Relaxed structures from a DFT study of the etch step (*Ge)(*GeH)(*Si)SiF + HF(g) + H2O(g) → (*Ge)(*Si)SiF2 + *GeH2 + H2O(g) (HF breaking the Si-Ge dimer bond, with H2O as the proton's relay) on Si0.5Ge0.5(100)-(2×1), with one H on each dimer atom

They can include metastable forms and reference structures, such as a clean host or a free molecule. Learned potentials proposed many of the starting structures, and made any amorphous part.

A slab (F2Ge28H26OSi28), relaxed in r2SCAN+rVV10 with the first 32 atoms held:
85
Lattice="11.0667 0 0 0 11.0667 0 0 0 25" pbc="T T F"
H 3.598 0.842 6.015
H 9.121 0.841 6.005
H 4.704 1.916 6.021
H 10.257 1.954 6.036
H 0.807 3.582 6.037
H 6.372 3.599 6.016
H 1.93 4.685 6.029
H 7.483 4.721 6.046
H 9.133 6.326 6.044
H 3.584 6.371 6
H 4.724 7.489 6.036
H 10.237 7.505 6.044
H 0.831 9.102 6.049
H 6.342 9.119 6.042
H 1.928 10.234 6.016
H 7.467 10.225 6.018
Ge 2.767 0 6.959
Ge 8.3 0 6.959
Si 0 2.767 6.959
Ge 5.533 2.767 6.959
Ge 2.767 5.533 6.959
Si 8.3 5.533 6.959
Si 0 8.3 6.959
Si 5.533 8.3 6.959
Si 1.383 1.383 8.343
Ge 6.917 1.383 8.343
Si 4.15 4.15 8.343
Ge 9.683 4.15 8.343
Si 1.383 6.917 8.343
Si 6.917 6.917 8.343
Ge 4.15 9.683 8.343
Ge 9.683 9.683 8.343
Si 2.728 2.807 9.675
Si 0.052 5.512 9.701
Ge 5.534 5.531 9.721
Ge 2.754 8.276 9.741
Si 8.257 8.306 9.686
Si 5.548 11.053 9.716
Ge 11.063 0.045 9.76
Ge 8.332 2.738 9.787
Ge 4.122 1.392 10.995
Ge 9.666 6.902 10.979
Si 1.37 4.126 11.133
Si 6.931 4.159 11.062
Si 1.397 9.702 11.053
Si 9.713 1.396 11.232
Ge 4.162 6.915 11.221
Ge 6.906 9.673 11.166
Si 8.286 5.538 12.345
Ge 5.544 2.777 12.39
Ge 11.054 8.323 12.358
Si 2.768 11.056 12.352
Si 0.042 2.759 12.574
Ge 2.731 5.486 12.617
Si 5.533 8.313 12.63
Ge 8.336 11.06 12.644
Si 1.462 1.285 13.819
Ge 9.638 4.232 13.837
Si 6.995 6.85 13.818
Si 4.084 9.781 13.832
Ge 1.289 6.987 13.922
Si 9.782 9.605 13.909
Ge 6.825 1.425 13.964
Ge 4.206 4.065 13.977
Si 4.987 0.442 15.139
Si 6.082 5.074 15.07
Si 10.527 6.043 15.121
Ge 8.802 7.775 15.114
Ge 2.269 8.876 15.117
Si 0.511 10.588 15.066
Ge 3.248 2.157 15.172
Ge 7.797 3.319 15.158
H 10.857 5.643 16.522
H 8.368 8.137 16.543
H 0.168 10.999 16.46
H 5.328 11.041 16.509
H 2.781 2.504 16.588
H 8.25 3.028 16.599
F 5.742 5.615 16.577
H 2.667 8.533 16.561
F 5.547 2.606 17.307
H 5.934 3.199 17.963
H 6.369 5.065 18.278
H 7.489 4.244 18.937
O 6.533 4.316 18.869

A slab (F2Ge28H26OSi28), relaxed in r2SCAN+rVV10 with the first 32 atoms held:
85
Lattice="11.0667 0 0 0 11.0667 0 0 0 25" pbc="T T F"
H 3.598 0.842 6.015
H 9.121 0.841 6.005
H 4.704 1.916 6.021
H 10.257 1.954 6.036
H 0.807 3.582 6.037
H 6.372 3.599 6.016
H 1.93 4.685 6.029
H 7.483 4.721 6.046
H 9.133 6.326 6.044
H 3.584 6.371 6
H 4.724 7.489 6.036
H 10.237 7.505 6.044
H 0.831 9.102 6.049
H 6.342 9.119 6.042
H 1.928 10.234 6.016
H 7.467 10.225 6.018
Ge 2.767 0 6.959
Ge 8.3 0 6.959
Si 0 2.767 6.959
Ge 5.533 2.767 6.959
Ge 2.767 5.533 6.959
Si 8.3 5.533 6.959
Si 0 8.3 6.959
Si 5.533 8.3 6.959
Si 1.383 1.383 8.343
Ge 6.917 1.383 8.343
Si 4.15 4.15 8.343
Ge 9.683 4.15 8.343
Si 1.383 6.917 8.343
Si 6.917 6.917 8.343
Ge 4.15 9.683 8.343
Ge 9.683 9.683 8.343
Si 2.728 2.807 9.675
Si 0.05 5.512 9.702
Ge 5.534 5.53 9.721
Ge 2.754 8.277 9.741
Si 8.257 8.306 9.686
Si 5.548 11.052 9.716
Ge 11.061 0.046 9.759
Ge 8.333 2.739 9.788
Ge 4.124 1.393 10.993
Ge 9.663 6.902 10.981
Si 1.369 4.126 11.132
Si 6.931 4.158 11.062
Si 1.394 9.703 11.05
Si 9.713 1.395 11.233
Ge 4.163 6.914 11.22
Ge 6.907 9.672 11.167
Si 2.765 11.059 12.348
Ge 5.552 2.769 12.389
Si 8.281 5.541 12.35
Ge 11.056 8.321 12.358
Si 0.04 2.763 12.576
Ge 2.734 5.483 12.616
Si 5.535 8.31 12.63
Ge 8.335 11.062 12.646
Si 1.466 1.292 13.821
Ge 9.631 4.232 13.839
Si 6.984 6.842 13.832
Si 4.08 9.78 13.821
Ge 1.29 6.982 13.922
Si 9.782 9.606 13.905
Ge 6.837 1.428 13.973
Ge 4.221 4.07 13.965
Si 4.99 0.437 15.125
Si 6.079 5.068 15.102
Si 10.533 6.035 15.126
Ge 8.81 7.766 15.101
Ge 2.279 8.867 15.117
Si 0.523 10.58 15.052
Ge 3.263 2.164 15.163
Ge 7.799 3.322 15.173
H 10.861 5.645 16.528
H 8.381 8.13 16.541
H 0.18 10.992 16.454
H 5.297 11.025 16.499
H 2.821 2.509 16.591
H 8.257 3.043 16.608
F 5.712 5.552 16.593
H 2.673 8.537 16.564
O 8.258 0.031 16.826
H 9.206 0.176 16.937
H 8.135 10.144 16.919
H 7.205 1.035 17.617
F 6.578 1.634 17.997

A slab (F2Ge28H26OSi28), relaxed in r2SCAN+rVV10 with the first 32 atoms held:
85
Lattice="11.0667 0 0 0 11.0667 0 0 0 25" pbc="T T F"
H 3.598 0.842 6.015
H 9.121 0.841 6.005
H 4.704 1.916 6.021
H 10.257 1.954 6.036
H 0.807 3.582 6.037
H 6.372 3.599 6.016
H 1.93 4.685 6.029
H 7.483 4.721 6.046
H 9.133 6.326 6.044
H 3.584 6.371 6
H 4.724 7.489 6.036
H 10.237 7.505 6.044
H 0.831 9.102 6.049
H 6.342 9.119 6.042
H 1.928 10.234 6.016
H 7.467 10.225 6.018
Ge 2.767 0 6.959
Ge 8.3 0 6.959
Si 0 2.767 6.959
Ge 5.533 2.767 6.959
Ge 2.767 5.533 6.959
Si 8.3 5.533 6.959
Si 0 8.3 6.959
Si 5.533 8.3 6.959
Si 1.383 1.383 8.343
Ge 6.917 1.383 8.343
Si 4.15 4.15 8.343
Ge 9.683 4.15 8.343
Si 1.383 6.917 8.343
Si 6.917 6.917 8.343
Ge 4.15 9.683 8.343
Ge 9.683 9.683 8.343
Si 2.727 2.807 9.675
Si 0.05 5.513 9.703
Ge 5.534 5.531 9.721
Ge 2.755 8.275 9.74
Si 8.258 8.305 9.688
Si 5.549 11.052 9.716
Ge 11.062 0.046 9.759
Ge 8.331 2.739 9.787
Ge 4.124 1.394 10.993
Ge 9.663 6.9 10.984
Si 1.394 9.7 11.048
Si 1.369 4.127 11.133
Si 6.933 4.162 11.062
Si 9.711 1.396 11.23
Ge 4.163 6.916 11.22
Ge 6.906 9.67 11.168
Si 2.768 11.054 12.344
Ge 5.545 2.78 12.388
Si 8.283 5.538 12.355
Ge 11.053 8.324 12.359
Si 0.034 2.765 12.572
Ge 2.732 5.487 12.617
Si 5.539 8.305 12.633
Ge 8.336 11.06 12.644
Si 1.451 1.281 13.803
Ge 9.631 4.229 13.848
Si 6.99 6.84 13.836
Si 4.082 9.775 13.822
Ge 1.286 6.983 13.922
Si 9.778 9.602 13.91
Ge 6.84 1.442 13.962
Ge 4.224 4.083 13.975
Si 4.989 0.449 15.106
Ge 3.245 2.165 15.13
Si 6.082 5.076 15.122
Si 10.525 6.044 15.127
Ge 8.8 7.775 15.119
Ge 2.268 8.875 15.111
Si 0.51 10.588 15.06
Ge 7.799 3.323 15.189
H 10.866 5.648 16.525
H 8.375 8.147 16.547
H 0.178 11.006 16.456
H 5.32 11.048 16.486
H 2.762 2.506 16.553
H 8.259 2.998 16.613
F 5.714 5.611 16.594
H 2.671 8.544 16.56
F 5.603 2.741 17.294
H 5.066 2.229 17.901
H 3.22 1.505 18.503
H 4.28 0.406 18.567
O 4.117 1.325 18.807

A slab (F2Ge28H26OSi28), relaxed in r2SCAN+rVV10 with the first 32 atoms held:
85
Lattice="11.0667 0 0 0 11.0667 0 0 0 25" pbc="T T F"
H 3.598 0.842 6.015
H 9.121 0.841 6.005
H 4.704 1.916 6.021
H 10.257 1.954 6.036
H 0.807 3.582 6.037
H 6.372 3.599 6.016
H 1.93 4.685 6.029
H 7.483 4.721 6.046
H 9.133 6.326 6.044
H 3.584 6.371 6
H 4.724 7.489 6.036
H 10.237 7.505 6.044
H 0.831 9.102 6.049
H 6.342 9.119 6.042
H 1.928 10.234 6.016
H 7.467 10.225 6.018
Ge 2.767 0 6.959
Ge 8.3 0 6.959
Si 0 2.767 6.959
Ge 5.533 2.767 6.959
Ge 2.767 5.533 6.959
Si 8.3 5.533 6.959
Si 0 8.3 6.959
Si 5.533 8.3 6.959
Si 1.383 1.383 8.343
Ge 6.917 1.383 8.343
Si 4.15 4.15 8.343
Ge 9.683 4.15 8.343
Si 1.383 6.917 8.343
Si 6.917 6.917 8.343
Ge 4.15 9.683 8.343
Ge 9.683 9.683 8.343
Si 2.726 2.807 9.673
Si 0.047 5.514 9.703
Ge 5.534 5.534 9.721
Ge 2.755 8.278 9.742
Si 8.257 8.302 9.688
Si 5.549 11.048 9.715
Ge 11.065 0.044 9.759
Ge 8.334 2.74 9.787
Ge 4.116 1.386 10.987
Ge 9.66 6.899 10.99
Si 1.368 4.129 11.13
Si 6.937 4.165 11.059
Si 1.399 9.703 11.056
Si 9.714 1.394 11.228
Ge 4.171 6.926 11.221
Ge 6.9 9.66 11.167
Ge 5.543 2.775 12.364
Si 8.273 5.544 12.369
Ge 11.056 8.322 12.359
Si 2.774 11.053 12.36
Si 0.043 2.76 12.571
Ge 2.731 5.499 12.604
Ge 8.337 11.047 12.63
Si 5.534 8.312 12.654
Si 1.457 1.285 13.816
Ge 9.646 4.232 13.84
Ge 6.825 1.419 13.927
Ge 4.211 4.075 13.941
Si 6.986 6.851 13.866
Ge 1.298 6.993 13.924
Si 9.784 9.605 13.907
Si 4.081 9.78 13.854
Si 4.99 0.461 15.124
Ge 3.255 2.177 15.14
Ge 7.803 3.293 15.135
Si 6.087 5.034 15.071
Si 10.543 6.039 15.124
Ge 8.821 7.77 15.119
Ge 2.266 8.882 15.133
Si 0.508 10.59 15.067
F 5.539 8.397 16.076
H 5.34 0.093 16.523
H 10.88 5.641 16.523
H 0.153 11.008 16.457
H 2.821 2.536 16.57
H 8.181 2.986 16.596
F 5.733 5.386 16.631
H 8.437 8.144 16.562
H 2.639 8.54 16.581
H 5.757 8.122 16.98
H 6.103 6.574 18.044
O 6.132 7.499 18.332
H 7.058 7.682 18.519
